Relaxed structures: P4/mcc TaTe4(100) on P21/c ZrO2(11-1)

2 cells of TaTe4(100) on 2 of ZrO2(11-1), with [001] along [101]; the film is strained by +0.8% and −1.9% in the plane and +0.1% along its normal. The learned potential PET-MAD placed the film on the substrate, for up to three pairs of terminations. DFT then relaxed up to 6 Å on each side of the interface, with the rest of the substrate held and the rest of the film rigid, and the same atoms of each slab alone.

The interface (96 O, 8 Ta, 32 Te and 48 Zr atoms), relaxed in r2SCAN+rVV10:
184
Lattice="6.7735 0 0 -0.2732 13.1328 0 0 0 44.8" pbc="T T F"
O 4.405 2.139 6.91
O 0.881 8.705 6.91
O 1.409 1.271 7.358
O 6.147 4.508 7.446
O 4.66 7.837 7.358
O 2.624 11.074 7.446
O 6.006 0.114 7.838
Zr 6.158 2.23 7.801
O 2.483 6.681 7.838
Zr 2.635 8.797 7.801
O 3.123 4.295 8.059
Zr 4.511 5.889 8.077
O 6.373 10.862 8.059
Zr 0.987 12.456 8.077
Zr 3.013 2.236 8.341
Zr 6.263 8.803 8.341
Zr 1.161 5.181 8.356
Zr 4.411 11.747 8.356
O 3.235 0.074 8.872
O 6.485 6.64 8.872
O 1.008 3.197 9.055
O 4.258 9.763 9.055
O 4.978 2.363 9.407
O 1.455 8.929 9.407
O 4.263 6.176 10.046
O 0.74 12.743 10.046
O 1.466 5.456 10.438
O 4.716 12.023 10.438
O 2.77 2.034 10.632
O 6.02 8.6 10.632
Zr 6.24 6.392 10.977
Zr 2.717 12.959 10.977
O 6.053 4.342 11.126
O 2.53 10.908 11.126
Zr 1.247 3.399 11.213
Zr 4.497 9.965 11.213
Zr 4.729 2.778 11.4
Zr 1.206 9.344 11.4
O 6.696 1.851 11.529
O 3.173 8.418 11.529
Zr 2.964 6.395 11.671
Zr 6.215 12.961 11.671
O 3.222 4.189 11.993
O 6.472 10.755 11.993
O 4.497 0.752 12.176
O 0.974 7.318 12.176
O 4.926 6.53 12.553
O 1.403 13.096 12.553
O 1.028 3.821 13.238
O 4.278 10.387 13.238
O 4.98 3.032 13.616
O 1.457 9.599 13.616
O 2.736 6.17 13.806
O 5.986 12.737 13.806
Zr 2.99 3.955 14.137
Zr 6.24 10.522 14.137
O 2.789 1.919 14.292
O 6.039 8.486 14.292
Zr 4.752 1.017 14.4
Zr 1.229 7.583 14.4
Zr 1.475 0.35 14.558
Zr 4.726 6.917 14.558
O -0.085 6.014 14.666
O 3.165 12.581 14.666
Zr 6.487 3.979 14.821
Zr 2.964 10.545 14.821
O -0.032 1.763 15.153
O 3.218 8.33 15.153
O 4.497 4.901 15.343
O 0.974 11.468 15.343
O 1.676 4.113 15.72
O 4.926 10.679 15.72
O 4.551 1.404 16.405
O 1.028 7.971 16.405
O 1.73 0.616 16.782
O 4.98 7.182 16.782
O 6.259 3.754 16.972
O 2.736 10.32 16.972
Zr 6.514 1.538 17.304
Zr 2.99 8.105 17.304
O 2.789 6.069 17.459
O 6.039 12.636 17.459
Zr 4.752 5.167 17.567
Zr 1.229 11.733 17.567
Zr 1.475 4.5 17.725
Zr 4.726 11.067 17.725
O 3.438 3.598 17.833
O -0.085 10.164 17.833
Zr 3.237 1.562 17.988
Zr 6.487 8.128 17.988
O -0.032 5.913 18.319
O 3.218 12.479 18.319
O 1.247 2.485 18.509
O 4.497 9.051 18.509
O 5.2 1.696 18.887
O 1.676 8.263 18.887
O 4.551 5.554 19.572
O 1.028 12.12 19.572
O 1.719 4.779 19.944
O 4.968 11.348 19.941
O 3.006 1.329 20.138
O 6.256 7.892 20.137
Zr 6.509 5.687 20.458
Zr 2.987 12.255 20.455
O 6.296 3.662 20.594
O 2.773 10.228 20.584
Zr 1.495 2.744 20.717
Zr 4.743 9.309 20.711
Zr 4.98 2.115 20.91
Zr 1.456 8.682 20.904
O 0.18 1.179 21.009
O 3.43 7.743 21.005
Zr 6.486 12.259 21.148
Zr 3.239 5.692 21.152
O 3.457 3.493 21.484
O -0.071 10.058 21.476
O 4.763 0.058 21.7
O 1.242 6.621 21.696
O 5.212 5.891 22.077
O 1.69 12.451 22.067
O 1.249 3.194 22.703
O 4.493 9.762 22.695
O 1.685 8.889 23.048
O 5.211 2.329 23.069
O 2.997 5.455 23.276
O 6.242 12.016 23.266
Zr 5.057 0.336 23.792
Zr 3.204 3.286 23.766
Zr 1.529 6.909 23.782
Zr 6.451 9.851 23.752
O 3.094 1.226 23.995
O 6.351 7.791 24.013
Zr 1.446 12.769 24.045
Zr 4.967 6.188 24.064
O 0.198 5.391 24.248
Zr 0.045 3.284 24.293
Zr 3.289 9.852 24.284
O 3.46 11.966 24.278
O 0.136 1.055 24.584
O 3.349 7.639 24.605
O 1.288 10.772 24.735
O 4.805 4.223 24.774
O 1.82 3.376 25.213
O 5.07 9.93 25.204
Te 5.158 0.891 27.206
Te 1.706 6.135 27.185
Te 5.115 7.416 27.18
Te 1.557 12.716 27.263
Te 5.113 4.689 28.341
Te 1.685 8.878 28.297
Te 4.952 11.26 28.339
Te 1.805 2.331 28.356
Ta 0.115 0.237 29.41
Ta 3.511 0.232 29.441
Ta 0.014 6.787 29.403
Ta 3.41 6.796 29.383
Te 5.196 2.401 30.329
Te 1.725 4.641 30.317
Te 5.077 8.968 30.294
Te 1.553 11.183 30.311
Te 1.807 1.194 31.548
Te 5.09 5.839 31.532
Te 1.709 7.765 31.534
Te 4.941 12.393 31.554
Te 5.216 1.258 33.697
Te 1.696 5.773 33.698
Te 5.079 7.825 33.697
Te 1.559 12.34 33.698
Te 1.824 2.401 34.928
Te 5.095 4.638 34.929
Te 1.688 8.968 34.928
Te 4.958 11.204 34.929
Ta 0.143 0.239 35.805
Ta 3.53 0.239 35.808
Ta 0.006 6.806 35.805
Ta 3.393 6.805 35.808
Te 5.202 2.343 36.901
Te 1.713 4.71 36.904
Te 5.065 8.909 36.901
Te 1.577 11.277 36.904
Te 1.831 0.854 38.026
Te 5.089 6.182 38.017
Te 1.694 7.421 38.026
Te 4.953 12.748 38.017

The strained slab of P4/mcc TaTe4(100) alone (8 Ta and 32 Te atoms), relaxed in r2SCAN+rVV10:
40
Lattice="6.7735 0 0 -0.2732 13.1328 0 0 0 24" pbc="T T F"
Te 5.215 0.875 6.588
Te 1.699 6.161 6.588
Te 5.079 7.441 6.588
Te 1.563 12.728 6.588
Te 1.814 2.327 7.705
Te 5.102 4.707 7.705
Te 1.677 8.893 7.705
Te 4.966 11.273 7.705
Ta 0.139 0.234 8.789
Ta 3.526 0.234 8.791
Ta 0.002 6.8 8.789
Ta 3.389 6.8 8.791
Te 5.206 2.411 9.679
Te 1.709 4.625 9.678
Te 5.069 8.977 9.679
Te 1.572 11.191 9.678
Te 1.83 1.206 10.917
Te 5.084 5.826 10.914
Te 1.693 7.773 10.917
Te 4.947 12.392 10.914
Te 5.206 1.257 13.039
Te 1.686 5.772 13.039
Te 5.07 7.823 13.039
Te 1.549 12.338 13.039
Te 1.814 2.399 14.269
Te 5.085 4.636 14.27
Te 1.678 8.966 14.269
Te 4.948 11.203 14.27
Ta 0.133 0.237 15.147
Ta 3.52 0.237 15.15
Ta -0.003 6.804 15.147
Ta 3.383 6.804 15.15
Te 5.192 2.341 16.242
Te 1.704 4.709 16.245
Te 5.055 8.907 16.242
Te 1.567 11.275 16.245
Te 1.821 0.853 17.367
Te 5.08 6.18 17.359
Te 1.684 7.419 17.367
Te 4.943 12.747 17.359
